Relaxed structures from a DFT study of Si on Se's site in free-standing monolayer 2H-MoSe2

They can include metastable forms and reference structures, such as a clean host or a free molecule. Learned potentials proposed many of the starting structures, and made any amorphous part.

A slab (Mo81Se161Si, charge -2), relaxed in r2SCAN+rVV10:
243
Lattice="29.733 0 0 -14.8665 25.7495 0 0 0 19" pbc="T T F"
Se 0.001 1.908 7.787
Se 3.315 1.892 7.836
Se 26.421 1.892 7.835
Se -1.643 4.786 7.835
Se 1.643 4.785 7.837
Se -13.196 24.796 7.839
Se 13.197 24.795 7.836
Se 6.612 1.898 7.868
Se 9.913 1.902 7.885
Se 13.215 1.903 7.893
Se 16.518 1.903 7.893
Se 19.82 1.9 7.886
Se 23.121 1.897 7.865
Se 4.949 4.765 7.862
Se 8.255 4.762 7.88
Se 11.561 4.764 7.89
Se 14.866 4.765 7.894
Se 18.172 4.764 7.89
Se 21.477 4.762 7.879
Se 24.783 4.765 7.86
Se -3.298 7.639 7.866
Se 0 7.645 7.86
Se 3.297 7.638 7.867
Se 6.6 7.63 7.88
Se 9.907 7.627 7.889
Se 13.213 7.627 7.894
Se 16.52 7.627 7.894
Se 19.826 7.627 7.889
Se 23.132 7.63 7.879
Se -4.95 10.496 7.886
Se -1.65 10.503 7.88
Se 1.65 10.503 7.88
Se 4.95 10.496 7.886
Se 8.254 10.491 7.89
Se 11.56 10.49 7.894
Se 14.867 10.491 7.895
Se 18.173 10.49 7.894
Se 21.479 10.491 7.89
Se -6.603 13.355 7.893
Se -3.301 13.359 7.891
Se 0 13.361 7.891
Se 3.301 13.359 7.891
Se 6.603 13.355 7.893
Se 9.908 13.354 7.894
Se 13.213 13.354 7.894
Se 16.52 13.354 7.894
Se 19.825 13.354 7.894
Se -8.255 16.214 7.893
Se -4.952 16.215 7.895
Se -1.65 16.217 7.896
Se 1.65 16.217 7.896
Se 4.952 16.215 7.895
Se 8.255 16.214 7.893
Se 11.56 16.216 7.89
Se 14.867 16.218 7.889
Se 18.173 16.216 7.89
Se -9.905 19.075 7.885
Se -6.6 19.072 7.891
Se -3.299 19.073 7.896
Se 0 19.074 7.898
Se 3.299 19.073 7.896
Se 6.6 19.072 7.891
Se 9.905 19.075 7.885
Se 13.211 19.08 7.88
Se 16.522 19.08 7.88
Se -11.552 21.937 7.869
Se -8.248 21.931 7.881
Se -4.947 21.93 7.89
Se -1.649 21.931 7.896
Se 1.649 21.931 7.896
Se 4.947 21.93 7.89
Se 8.247 21.93 7.88
Se 11.553 21.936 7.867
Se 14.867 21.943 7.861
Se -9.898 24.789 7.862
Se -6.598 24.788 7.881
Se -3.299 24.79 7.891
Se 0 24.791 7.895
Se 3.299 24.79 7.891
Se 6.597 24.788 7.88
Se 9.898 24.788 7.859
Mo -0.001 0.034 9.465
Mo -1.622 2.846 9.463
Mo 1.624 2.844 9.464
Mo 4.952 2.853 9.51
Mo 8.255 2.853 9.535
Mo 11.561 2.856 9.546
Mo 18.172 2.856 9.546
Mo 21.478 2.853 9.533
Mo 24.781 2.853 9.506
Mo -3.295 5.724 9.507
Mo -0.001 5.732 9.503
Mo 3.294 5.723 9.509
Mo 6.598 5.717 9.528
Mo 9.905 5.717 9.542
Mo 13.213 5.718 9.549
Mo 16.52 5.718 9.549
Mo 19.828 5.717 9.542
Mo 23.134 5.717 9.526
Mo -4.946 8.584 9.533
Mo -1.648 8.592 9.526
Mo 1.647 8.592 9.526
Mo 4.946 8.584 9.534
Mo 8.251 8.581 9.542
Mo 11.559 8.581 9.548
Mo 18.174 8.581 9.548
Mo 21.481 8.581 9.542
Mo -6.602 11.445 9.546
Mo 6.602 11.445 9.546
Mo 9.907 11.445 9.549
Mo 19.826 11.445 9.549
Mo -3.299 11.45 9.543
Mo 0 11.453 9.541
Mo 3.299 11.45 9.543
Mo 11.56 14.309 9.549
Mo 14.867 14.31 9.548
Mo 18.173 14.309 9.549
Mo -9.907 17.171 9.546
Mo 9.907 17.171 9.546
Mo 13.214 17.174 9.542
Mo 16.519 17.174 9.542
Mo -11.557 20.035 9.535
Mo -8.253 20.027 9.543
Mo 8.253 20.027 9.543
Mo 11.558 20.035 9.534
Mo 14.866 20.039 9.528
Mo -13.209 22.896 9.509
Mo -9.901 22.889 9.528
Mo -6.6 22.884 9.542
Mo 6.6 22.884 9.541
Mo 9.902 22.888 9.525
Mo 13.209 22.896 9.508
Mo -11.554 25.746 9.506
Mo -8.254 25.742 9.528
Mo -4.953 25.745 9.543
Mo 4.953 25.743 9.543
Mo 8.254 25.742 9.525
Mo 11.556 25.745 9.502
Mo 14.867 2.857 9.55
Mo 14.867 8.581 9.55
Mo 13.213 11.445 9.55
Mo 16.52 11.445 9.55
Mo -8.255 14.307 9.55
Mo -4.952 14.308 9.551
Mo -1.651 14.31 9.551
Mo 1.651 14.31 9.551
Mo 4.952 14.308 9.551
Mo 8.255 14.307 9.55
Mo -6.603 17.168 9.551
Mo -3.301 17.168 9.554
Mo 0 17.168 9.555
Mo 3.301 17.168 9.554
Mo 6.603 17.168 9.551
Mo -4.951 20.026 9.551
Mo -1.65 20.026 9.555
Mo 1.65 20.026 9.555
Mo 4.951 20.026 9.551
Mo -3.3 22.885 9.551
Mo 0 22.886 9.554
Mo 3.3 22.885 9.551
Mo -1.651 25.745 9.551
Mo 1.651 25.745 9.551
Si 0 1.908 11.191
Se 3.251 1.909 11.155
Se 6.586 1.902 11.182
Se 9.901 1.904 11.198
Se 13.211 1.905 11.205
Se 16.521 1.905 11.205
Se 19.833 1.903 11.197
Se 23.149 1.901 11.18
Se 26.483 1.908 11.15
Se -1.627 4.724 11.152
Se 1.624 4.723 11.151
Se 4.929 4.754 11.169
Se 8.242 4.761 11.19
Se 11.554 4.764 11.201
Se 14.866 4.765 11.205
Se 18.179 4.764 11.201
Se 21.491 4.76 11.189
Se 24.803 4.753 11.167
Se -3.288 7.613 11.18
Se 0 7.617 11.176
Se 3.287 7.613 11.181
Se 6.592 7.619 11.19
Se 9.901 7.623 11.199
Se 13.211 7.626 11.204
Se 16.522 7.626 11.204
Se 19.832 7.623 11.199
Se 23.141 7.618 11.189
Se -4.946 10.484 11.198
Se -1.648 10.486 11.194
Se 1.648 10.486 11.194
Se 4.946 10.484 11.197
Se 8.251 10.485 11.201
Se 11.558 10.489 11.204
Se 14.867 10.491 11.205
Se 18.175 10.489 11.204
Se 21.482 10.485 11.201
Se -6.603 13.35 11.205
Se -3.301 13.35 11.205
Se 0 13.351 11.206
Se 3.301 13.35 11.205
Se 6.603 13.35 11.205
Se 9.908 13.353 11.205
Se 13.214 13.356 11.204
Se 16.519 13.356 11.204
Se 19.825 13.353 11.205
Se -8.259 16.217 11.205
Se -4.954 16.213 11.209
Se -1.651 16.213 11.211
Se 1.651 16.213 11.211
Se 4.954 16.213 11.209
Se 8.259 16.217 11.205
Se 11.563 16.222 11.201
Se 14.867 16.225 11.199
Se 18.17 16.222 11.201
Se -9.913 19.084 11.198
Se -6.607 19.077 11.205
Se -3.303 19.074 11.211
Se 0 19.074 11.213
Se 3.303 19.074 11.211
Se 6.607 19.077 11.205
Se 9.913 19.084 11.198
Se 13.216 19.093 11.19
Se 16.516 19.093 11.19
Se -8.261 21.94 11.195
Se -4.956 21.935 11.205
Se -1.652 21.934 11.211
Se 1.652 21.934 11.211
Se 4.956 21.935 11.205
Se 8.261 21.941 11.194
Se -11.569 21.957 11.182
Se 11.568 21.958 11.181
Se 14.866 21.966 11.17
Se -13.242 24.843 11.152
Se -9.922 24.803 11.179
Se -6.613 24.795 11.195
Se -3.306 24.794 11.205
Se 0 24.794 11.209
Se 3.306 24.794 11.205
Se 6.614 24.795 11.194
Se 9.923 24.803 11.175
Se 13.241 24.841 11.153
